Relaxed structures: Pm-3m BaSnO3(110) on Pm-3m SrZrO3(110)

1 cell of BaSnO3(110) on 1 of SrZrO3(110), with [001] along [001]; the film is strained by +0.4% and +0.4% in the plane and −0.1% along its normal. The learned potential PET-MAD placed the film on the substrate, for up to three pairs of terminations. DFT then relaxed up to 6 Å on each side of the interface, with the rest of the substrate held and the rest of the film rigid, and the same atoms of each slab alone.

The interface (7 Ba, 42 O, 7 Sn, 7 Sr and 7 Zr atoms), relaxed in r2SCAN+rVV10:
70
Lattice="4.1398 0 0 0 5.8546 0 0 0 53.76" pbc="T T F"
O 2.075 4.827 6.906
O 0.002 2.68 7.614
Sr 0.002 0.119 7.763
Zr 2.072 3.133 7.817
O 2.071 1.164 8.976
O 2.069 4.005 9.577
Zr 2.07 0.033 10.655
O 0.001 5.761 10.695
Sr 0 3.079 10.861
O 2.07 1.464 12.171
O 2.07 4.391 12.171
Sr 0 0 13.634
O 0 2.927 13.634
Zr 2.07 2.927 13.634
O 2.07 1.464 15.098
O 2.07 4.391 15.098
O 0 0 16.562
Zr 2.07 0 16.562
Sr 0 2.927 16.562
O 2.07 1.464 18.025
O 2.07 4.391 18.025
Sr 0 0 19.489
O 0 2.927 19.489
Zr 2.07 2.927 19.489
O 2.07 1.464 20.953
O 2.07 4.391 20.953
Sr 4.139 3.079 22.349
Zr 2.069 0.011 22.431
O 4.139 5.81 22.405
O 2.069 4.139 23.65
O 2.069 1.215 24.09
Zr 2.069 2.941 25.29
O 4.139 2.879 25.264
Sr 0 0.123 25.393
O 2.068 4.542 26.649
O 2.068 1.553 26.873
Sn 2.068 0.03 28.212
O 4.138 0.014 28.168
Ba 4.138 2.954 28.231
O 2.068 4.383 29.634
O 2.068 1.457 29.715
Ba 4.138 0.026 31.124
Sn 2.068 2.95 31.126
O 4.138 2.962 31.124
O 2.068 1.488 32.577
O 2.068 4.416 32.577
Sn 2.068 0.025 34.033
O 4.138 0.025 34.033
Ba 4.138 2.952 34.033
O 2.068 1.488 35.489
O 2.068 4.416 35.489
Ba 4.138 0.025 36.946
Sn 2.068 2.952 36.946
O 4.138 2.952 36.946
O 2.068 1.488 38.402
O 2.068 4.416 38.402
Sn 2.068 0.025 39.858
O 4.138 0.025 39.858
Ba 4.138 2.952 39.858
O 2.068 1.488 41.314
O 2.068 4.416 41.314
Ba 4.136 5.852 42.732
Sn 2.068 2.945 42.779
O 4.138 2.97 42.784
O 2.069 1.344 44.036
O 2.067 4.259 44.417
Sn 2.068 0.084 45.605
O 4.138 5.596 45.693
Ba 4.136 2.803 45.844
O 2.066 1.585 46.85

The strained slab of Pm-3m BaSnO3(110) alone (7 Ba, 21 O and 7 Sn atoms), relaxed in r2SCAN+rVV10:
35
Lattice="4.1398 0 0 0 5.8546 0 0 0 33.6" pbc="T T F"
O 2.067 1.588 6.898
Ba 4.136 2.827 7.891
Sn 2.066 0.102 8.145
O 4.136 5.629 8.073
O 2.067 4.288 9.341
O 2.066 1.368 9.711
Ba 4.136 0.014 11.007
Sn 2.066 2.966 10.963
O 4.136 2.985 10.97
O 2.066 1.504 12.431
O 2.066 4.432 12.431
Sn 2.066 0.041 13.887
O 4.136 0.041 13.887
Ba 4.136 2.968 13.887
O 2.066 1.504 15.343
O 2.066 4.432 15.343
Ba 4.136 0.041 16.8
Sn 2.066 2.968 16.8
O 4.136 2.968 16.8
O 2.066 1.504 18.256
O 2.066 4.432 18.256
Sn 2.066 0.041 19.712
O 4.136 0.041 19.712
Ba 4.136 2.968 19.712
O 2.066 1.504 21.168
O 2.066 4.432 21.168
Ba 4.135 0.014 22.586
Sn 2.066 2.962 22.634
O 4.136 2.986 22.638
O 2.067 1.36 23.89
O 2.065 4.275 24.271
Sn 2.067 0.1 25.459
O 4.136 5.612 25.547
Ba 4.135 2.819 25.698
O 2.065 1.601 26.704
